Relaxed surfaces of CsGeH3 (P21/m)

Miller indices refer to the conventional cell with roughly a = 5.0 Å, b = 5.8 Å, c = 7.5 Å, beta = 109.0°. A slab's termination, or an adsorbate's site, needn't be the most stable one. Unless it was free, the lattice is the bulk crystal's, which may come from another functional.

A (001) slab (4 Cs, 4 Ge and 12 H atoms), relaxed in r2SCAN+rVV10:
20
Lattice="5.0887 0 0 0 5.8177 0 0 0 28.2244" pbc="T T F"
H 2.838 3.206 8.163
H 2.838 5.521 8.163
Cs 0.281 1.454 8.871
Ge 2.892 4.363 9.264
H 1.306 4.363 9.424
H 4.321 1.454 11.758
Ge 2.733 1.454 11.898
Cs 0.264 4.363 12.321
H 2.785 0.301 13.008
H 2.785 2.608 13.008
H 0.573 3.21 15.216
H 0.573 5.517 15.216
Cs 3.094 1.454 15.903
Ge 0.625 4.363 16.327
H 4.125 4.363 16.466
H 2.052 1.454 18.8
Ge 0.466 1.454 18.96
Cs 3.077 4.363 19.353
H 0.52 0.297 20.062
H 0.52 2.612 20.062

A (001) slab (4 Cs, 4 Ge and 12 H atoms), relaxed in r2SCAN+rVV10:
20
Lattice="5.0887 0 0 0 5.8177 0 0 0 28.0707" pbc="T T F"
Ge 0.094 1.454 8.377
Cs 2.504 4.363 8.691
H 1.65 1.454 8.759
H 4.917 0.306 9.467
H 4.917 2.602 9.467
H 2.851 3.21 11.583
H 2.851 5.517 11.583
Cs 0.274 1.454 12.333
Ge 2.877 4.363 12.694
H 1.285 4.363 12.796
H 4.346 1.454 15.274
Ge 2.754 1.454 15.377
Cs 0.268 4.363 15.738
H 2.78 0.301 16.488
H 2.78 2.608 16.488
H 0.714 3.215 18.603
H 0.714 5.511 18.603
H 3.981 4.363 19.312
Cs 3.127 1.454 19.38
Ge 0.448 4.363 19.693

A (11-1) slab (6 Cs, 6 Ge and 18 H atoms), relaxed in r2SCAN+rVV10:
30
Lattice="7.58 0 0 1.8902 7.4945 0 0 0 27.0612" pbc="T T F"
H 7.772 3.534 8.172
H 7.199 5.626 8.967
H 4.084 2.052 9.3
Ge 8.285 4.504 9.315
Cs 6.916 0.817 9.482
Ge 3.064 1.382 10.327
Cs 4.454 5.085 10.29
H 7.32 3.835 10.408
H 4.148 0.305 10.817
H 3.489 2.387 11.493
H 2.16 6.478 11.858
H 7.264 1.073 12.595
H 6.018 5.141 13.015
Cs 1.232 3.752 13.102
Ge 2.612 7.433 13.051
Cs 4.438 0.667 13.96
Ge 4.948 4.481 14.011
H 9.122 6.773 14.047
H 5.986 3.346 14.466
H 5.401 5.436 15.204
H 2.181 2.033 15.568
H 1.522 4.115 16.244
H 5.931 0.584 16.653
Ge 2.607 3.037 16.734
Cs 3.107 6.829 16.771
Cs 6.334 3.602 17.579
Ge 6.856 7.41 17.747
H 1.586 2.367 17.761
H 7.942 6.288 18.094
H 5.478 0.885 18.889

A (110) slab (6 Cs, 6 Ge and 18 H atoms), relaxed in r2SCAN+rVV10:
30
Lattice="7.3958 0 0 -1.5641 7.5693 0 0 0 26.0859" pbc="T T F"
H 2.331 0.419 8.236
Ge -0.346 6.935 8.699
H 5.132 3.041 8.817
Cs 0.837 3.182 8.85
H 3.504 4.661 9.014
H 0.714 6.145 9.61
Cs 4.978 0.075 9.857
H 0.835 0.299 9.954
Ge 4.583 3.987 9.978
H 3.541 2.867 10.466
H 0.723 3.327 11.903
Ge -0.334 2.216 12.376
Cs -0.701 6.129 12.525
H 3.588 6.118 12.557
H 3.54 0.171 12.709
H 0.727 1.553 13.377
H 6.511 3.176 13.528
Cs 3.404 3.165 13.561
Ge 3.038 7.078 13.71
H 1.981 5.967 14.183
H -0.838 6.426 15.62
H 3.432 1.426 16.132
Ge 5.516 5.307 16.108
Cs 6.685 1.649 16.229
H 1.989 3.148 16.476
H -0.801 4.633 17.072
Cs 1.867 6.112 17.235
H 4.967 6.253 17.269
Ge 3.05 2.359 17.387
H 1.936 1.306 17.85

A (11-2) slab (8 Cs, 8 Ge and 24 H atoms), relaxed in r2SCAN+rVV10:
40
Lattice="7.7292 0 0 2.5253 9.2155 0 0 0 29.7578" pbc="T T F"
H 2.548 6.26 8.664
Ge 9.568 7.562 9.26
Cs 5.445 7.286 9.446
H 8.325 6.698 9.77
H 4.775 4.448 10.48
H 2.59 7.318 10.666
H 4.24 0.24 11.081
Cs 1.733 4.459 11.548
H 6.457 5.451 11.706
Ge 5.643 4.068 11.764
Ge 3.146 0.871 12.046
H 4.891 8.69 12.169
Cs 7.056 0.533 12.341
H 4.563 4.712 12.75
H 4.022 0.552 13.342
H 8.959 6.908 13.475
H 0.935 2.721 14.004
Cs 5.967 6.878 14.504
H 2.984 7.883 14.618
Ge 2.152 6.517 14.726
Ge 7.635 3.374 15.032
H 6.802 2.008 15.14
Cs 3.819 3.013 15.254
H 8.852 7.17 15.754
H 0.828 2.983 16.283
H 3.239 0.124 16.416
H 5.223 5.179 17.008
Cs 0.205 0.143 17.417
H 4.896 1.201 17.589
Ge 6.641 9.02 17.712
Ge 4.144 5.823 17.994
H 3.33 4.44 18.052
Cs 8.053 5.432 18.21
H 3.021 0.436 18.677
H 7.196 2.574 19.092
H 5.011 5.443 19.278
H 1.462 3.193 19.988
Cs 4.342 2.605 20.311
Ge 7.948 2.329 20.498
H 7.238 3.631 21.094

A (100) slab (6 Cs, 6 Ge and 18 H atoms), relaxed in r2SCAN+rVV10:
30
Lattice="5.8177 0 0 0 7.3958 0 0 0 30.2402" pbc="T T F"
H 0.292 2.147 8.427
H 2.617 2.147 8.427
Ge 1.454 1.165 8.878
Cs 1.454 4.846 9.709
H 1.454 1.788 10.364
Cs 4.363 0.968 10.918
H 4.363 5.278 10.864
H 3.214 3.645 11.989
H 5.513 3.645 11.989
Ge 4.363 4.699 12.358
Ge 1.454 7.043 13.066
H 0.301 0.703 13.428
H 2.608 0.703 13.428
Cs 1.454 3.385 14.54
H 1.454 6.477 14.562
H 4.363 3.622 15.678
Cs 4.363 6.715 15.7
H 3.209 2.001 16.813
H 5.517 2.001 16.813
Ge 4.363 3.056 17.175
Ge 1.454 5.401 17.882
H 0.305 6.454 18.252
H 2.604 6.454 18.252
Cs 1.454 1.736 19.323
H 1.454 4.822 19.376
H 4.363 0.916 19.876
Cs 4.363 5.253 20.531
Ge 4.363 1.538 21.362
H 3.201 0.557 21.813
H 5.526 0.557 21.813

A (010) slab (6 Cs, 6 Ge and 18 H atoms), relaxed in r2SCAN+rVV10:
30
Lattice="5.0887 0 0 -2.8155 7.0377 0 0 0 33.2331" pbc="T T F"
H 0.207 2.46 8.217
Ge -0.022 1.332 9.308
H 3.476 1.48 9.269
Cs -0.271 5.382 9.387
H 0.087 2.371 10.523
H 2.232 4.651 11.091
Cs 2.553 1.751 12.233
H -1.333 5.91 12.247
Ge 2.171 5.741 12.27
H 2.264 4.607 13.4
H 0.047 2.399 14.002
H 3.557 1.203 15.157
Ge 0.062 1.287 15.156
Cs -0.271 5.299 15.166
H 0.047 2.399 16.311
H 2.226 4.639 16.922
Cs 2.544 1.738 18.068
H -1.284 5.835 18.076
Ge 2.211 5.751 18.077
H 2.226 4.638 19.231
H 0.009 2.43 19.833
H 3.606 1.128 20.986
Ge 0.103 1.297 20.963
Cs -0.28 5.287 21
H 0.041 2.386 22.142
H 2.186 4.667 22.71
Cs 2.545 1.656 23.846
Ge 2.296 5.705 23.925
H -1.203 5.558 23.964
H 2.067 4.578 25.016

A (111) slab (8 Cs, 8 Ge and 24 H atoms), relaxed in r2SCAN+rVV10:
40
Lattice="7.7292 0 0 -2.8823 8.9574 0 0 0 28.4035" pbc="T T F"
Ge 1.574 0.517 8.307
H 0.554 1.748 8.277
Cs 5.294 0.724 8.565
H -2.46 8.461 8.753
H 1.947 0.817 9.842
H 4.021 3.203 9.866
H 5.897 4.494 10.217
Cs 1.052 3.477 10.873
H 5.77 2.395 11.144
Ge 4.853 3.711 11.129
Ge 2.361 7.083 11.247
H 1.554 8.463 11.382
Cs -1.463 7.312 11.498
H 1.39 6.375 12.302
H 3.369 7.501 12.411
H 0.485 1.024 12.891
H 2.395 2.217 13.334
Cs 5.242 1.091 13.924
H 2.212 0.058 14.077
Ge 1.333 1.395 14.201
Ge -0.662 4.673 14.202
H -1.541 6.01 14.326
Cs 3.159 4.977 14.479
H 6.006 3.851 15.069
H 0.186 5.044 15.512
H 2.149 7.524 15.993
H 4.129 8.65 16.102
Cs -0.747 7.713 16.906
H 3.965 6.562 17.021
Ge 3.158 7.942 17.157
Ge 3.547 2.357 17.275
H 2.631 3.672 17.259
Cs -0.381 2.59 17.531
H 2.503 1.573 18.187
H 4.379 2.865 18.537
H -1.276 5.25 18.561
H 0.249 6.564 19.651
Cs 3.107 5.344 19.838
H 0.118 4.32 20.126
Ge -0.903 5.55 20.097

A (10-1) slab (6 Cs, 6 Ge and 18 H atoms), relaxed in r2SCAN+rVV10:
30
Lattice="5.8177 0 0 0 7.58 0 0 0 29.2629" pbc="T T F"
Cs 1.454 4.98 8.511
H 0.294 2.123 8.856
H 2.615 2.123 8.856
H 4.363 5.903 9.023
Ge 1.454 1.131 9.335
Ge 4.363 6.328 10.563
H 1.454 1.781 10.803
H 3.215 5.257 10.913
H 5.512 5.257 10.913
Cs 4.363 2.439 11.596
Cs 1.454 6.934 12.959
H 0.298 4.101 13.643
H 2.611 4.101 13.643
H 4.363 0.17 13.704
Ge 1.454 3.072 14.056
Ge 4.363 0.708 15.207
H 1.454 3.61 15.559
H 3.207 7.259 15.62
H 5.519 7.259 15.62
Cs 4.363 4.427 16.304
Cs 1.454 1.341 17.667
H 0.306 6.104 18.35
H 2.603 6.104 18.35
H 4.363 2 18.46
Ge 1.454 5.033 18.7
Ge 4.363 2.649 19.928
H 1.454 5.457 20.24
H 3.203 1.658 20.407
H 5.524 1.658 20.407
Cs 4.363 6.38 20.752
